Relaxed structures: Sc3O

Films of Sc3O with (11-20) faces were cut to different thicknesses. Each has the bulk's composition, and bare surfaces. The in-plane lattice was held at the bulk's, and all atoms relaxed.

The (11-20) surface of Sc3O (P6322), 5.6 Å film, relaxed in r2SCAN:
16
Lattice="5.2012 0 0 0 9.7639 0 0 0 17.7364" pbc="T T F"
Sc 2.836 3.156 6.658
Sc 2.365 6.608 6.658
Sc 2.601 0 6.901
O 3.882 1.577 7.426
O 1.32 8.187 7.426
Sc 0.19 3.153 8.345
Sc 5.011 6.611 8.345
Sc 0 0 8.418
Sc 2.601 4.882 9.318
Sc 2.791 1.729 9.391
Sc 2.41 8.035 9.391
O 1.281 3.305 10.311
O 3.92 6.459 10.311
Sc 0 4.882 10.835
Sc 0.235 1.726 11.079
Sc 4.966 8.038 11.079

The (11-20) surface of Sc3O (P6322), 5.6 Å film, relaxed in PBEsol:
16
Lattice="5.1369 0 0 0 9.6527 0 0 0 17.7364" pbc="T T F"
Sc 2.756 3.118 6.681
Sc 2.381 6.535 6.681
Sc 2.568 0 6.914
O 3.84 1.571 7.44
O 1.297 8.082 7.44
Sc 0.146 3.115 8.341
Sc 4.991 6.537 8.341
Sc 0 0 8.417
Sc 2.568 4.826 9.319
Sc 2.714 1.711 9.396
Sc 2.422 7.942 9.396
O 1.271 3.256 10.297
O 3.865 6.397 10.297
Sc 0 4.826 10.823
Sc 0.187 1.708 11.055
Sc 4.949 7.944 11.055

The (11-20) surface of Sc3O (P6322), 8.4 Å film, relaxed in r2SCAN:
24
Lattice="5.2012 0 0 0 9.7639 0 0 0 20.5228" pbc="T T F"
Sc 2.815 3.172 6.658
Sc 2.386 6.592 6.658
Sc 2.601 0 6.825
O 3.877 1.576 7.357
O 1.324 8.188 7.357
Sc 0 0 8.274
Sc 0.146 3.172 8.388
Sc 5.055 6.592 8.388
Sc 2.615 1.717 9.329
Sc 2.586 8.046 9.329
Sc 2.601 4.882 9.391
O 1.3 3.266 10.261
O 3.901 6.498 10.261
Sc 0 4.882 11.132
Sc 5.187 1.717 11.194
Sc 0.014 8.046 11.194
Sc 2.454 3.172 12.135
Sc 2.747 6.592 12.135
Sc 2.601 0 12.249
O 3.925 1.576 13.166
O 1.276 8.188 13.166
Sc 0 0 13.697
Sc 4.987 3.172 13.865
Sc 0.214 6.592 13.865

The (11-20) surface of Sc3O (P6322), 8.4 Å film, relaxed in PBEsol:
24
Lattice="5.1369 0 0 0 9.6527 0 0 0 20.5228" pbc="T T F"
Sc 2.733 3.135 6.699
Sc 2.404 6.518 6.699
Sc 2.568 0 6.846
O 3.834 1.574 7.388
O 1.303 8.079 7.388
Sc 0 0 8.256
Sc 0.111 3.136 8.411
Sc 5.026 6.516 8.411
Sc 2.583 1.682 9.346
Sc 2.553 7.971 9.346
Sc 2.568 4.826 9.397
O 1.284 3.216 10.261
O 3.853 6.437 10.261
Sc 0 4.826 11.126
Sc 5.122 1.682 11.177
Sc 0.015 7.971 11.177
Sc 2.458 3.136 12.112
Sc 2.679 6.516 12.112
Sc 2.568 0 12.267
O 3.871 1.574 13.135
O 1.266 8.079 13.135
Sc 0 0 13.676
Sc 4.972 3.135 13.824
Sc 0.165 6.518 13.824

The (11-20) surface of Sc3O (P6322), 11.1 Å film, relaxed in r2SCAN:
32
Lattice="5.2012 0 0 0 9.7639 0 0 0 23.3093" pbc="T T F"
Sc 2.81 3.164 6.632
Sc 2.391 6.6 6.632
Sc 2.601 0 6.808
O 3.878 1.574 7.35
O 1.323 8.19 7.35
Sc 0 0 8.276
Sc 0.141 3.163 8.37
Sc 5.061 6.601 8.37
Sc 2.613 1.72 9.306
Sc 2.601 4.882 9.332
Sc 2.588 8.044 9.306
O 1.303 3.266 10.248
O 3.899 6.498 10.248
Sc 0 4.882 11.039
Sc 5.191 1.725 11.218
Sc 0.011 8.039 11.218
Sc 2.59 3.157 12.092
Sc 2.611 6.607 12.092
Sc 2.601 0 12.27
O 3.903 1.616 13.061
O 1.298 8.148 13.061
Sc 0 0 13.977
Sc 0.013 3.162 14.003
Sc 5.189 6.602 14.003
Sc 2.741 1.719 14.939
Sc 2.46 8.045 14.939
Sc 2.601 4.882 15.033
O 1.277 3.308 15.959
O 3.924 6.456 15.959
Sc 0 4.882 16.502
Sc 0.21 1.718 16.678
Sc 4.992 8.045 16.678

The (11-20) surface of Sc3O (P6322), 11.1 Å film, relaxed in PBEsol:
32
Lattice="5.1369 0 0 0 9.6527 0 0 0 23.3093" pbc="T T F"
Sc 2.731 3.125 6.685
Sc 2.405 6.528 6.685
Sc 2.568 0 6.846
O 3.835 1.569 7.397
O 1.302 8.084 7.397
Sc 0 0 8.295
Sc 0.105 3.124 8.405
Sc 5.032 6.528 8.405
Sc 2.579 1.69 9.34
Sc 2.558 7.962 9.34
Sc 2.568 4.826 9.351
O 1.281 3.219 10.257
O 3.856 6.434 10.257
Sc 0 4.826 11.046
Sc 5.121 1.688 11.223
Sc 0.016 7.965 11.223
Sc 2.553 3.139 12.086
Sc 2.584 6.514 12.086
Sc 2.568 0 12.263
O 3.85 1.607 13.052
O 1.287 8.045 13.052
Sc 0 0 13.958
Sc 0.01 3.136 13.969
Sc 5.126 6.517 13.969
Sc 2.673 1.702 14.904
Sc 2.464 7.951 14.904
Sc 2.568 4.826 15.014
O 1.266 3.258 15.912
O 3.87 6.395 15.912
Sc 0 4.826 16.464
Sc 0.163 1.702 16.624
Sc 4.974 7.951 16.624

The (11-20) surface of Sc3O (P6322), 13.9 Å film, relaxed in r2SCAN:
40
Lattice="5.2012 0 0 0 9.7639 0 0 0 26.0957" pbc="T T F"
Sc 2.81 3.164 6.614
Sc 2.391 6.6 6.614
Sc 2.601 0 6.788
O 3.877 1.575 7.333
O 1.324 8.189 7.333
Sc 0 0 8.26
Sc 0.14 3.165 8.355
Sc 5.062 6.599 8.355
Sc 2.613 1.721 9.284
Sc 2.601 4.882 9.317
Sc 2.588 8.043 9.284
O 1.303 3.265 10.236
O 3.899 6.499 10.236
Sc 0 4.882 11.026
Sc 5.196 1.724 11.202
Sc 0.005 8.04 11.202
Sc 2.595 3.164 12.067
Sc 2.607 6.6 12.067
Sc 2.601 0 12.219
O 3.901 1.624 13.048
O 1.3 8.14 13.048
Sc 0 0 13.877
Sc 0.006 3.164 14.029
Sc 5.195 6.6 14.029
Sc 2.606 1.724 14.894
Sc 2.596 8.04 14.894
Sc 2.601 4.882 15.07
O 1.298 3.265 15.86
O 3.903 6.499 15.86
Sc 5.189 1.721 16.812
Sc 0 4.882 16.779
Sc 0.013 8.043 16.812
Sc 2.461 3.165 17.74
Sc 2.74 6.599 17.74
Sc 2.601 0 17.835
O 3.925 1.575 18.763
O 1.276 8.189 18.763
Sc 0 0 19.308
Sc 4.992 3.164 19.482
Sc 0.21 6.6 19.482

The (11-20) surface of Sc3O (P6322), 13.9 Å film, relaxed in PBEsol:
40
Lattice="5.1369 0 0 0 9.6527 0 0 0 26.0957" pbc="T T F"
Sc 2.73 3.126 6.685
Sc 2.406 6.527 6.685
Sc 2.568 0 6.842
O 3.835 1.569 7.395
O 1.302 8.083 7.395
Sc 0 0 8.297
Sc 0.103 3.126 8.406
Sc 5.034 6.526 8.406
Sc 2.578 1.692 9.334
Sc 2.559 7.96 9.334
Sc 2.568 4.826 9.354
O 1.283 3.221 10.26
O 3.854 6.432 10.26
Sc 0 4.826 11.055
Sc 5.128 1.69 11.22
Sc 0.009 7.963 11.22
Sc 2.56 3.141 12.08
Sc 2.577 6.512 12.08
Sc 2.568 0 12.223
O 3.853 1.612 13.048
O 1.284 8.041 13.048
Sc 0 0 13.872
Sc 0.009 3.141 14.015
Sc 5.128 6.512 14.015
Sc 2.578 1.69 14.876
Sc 2.559 7.963 14.876
Sc 2.568 4.826 15.041
O 1.286 3.221 15.835
O 3.851 6.432 15.835
Sc 0 4.826 16.742
Sc 5.128 1.692 16.761
Sc 0.009 7.96 16.761
Sc 2.466 3.126 17.69
Sc 2.671 6.526 17.69
Sc 2.568 0 17.799
O 3.871 1.569 18.701
O 1.266 8.083 18.701
Sc 0 0 19.254
Sc 4.975 3.126 19.411
Sc 0.162 6.527 19.411
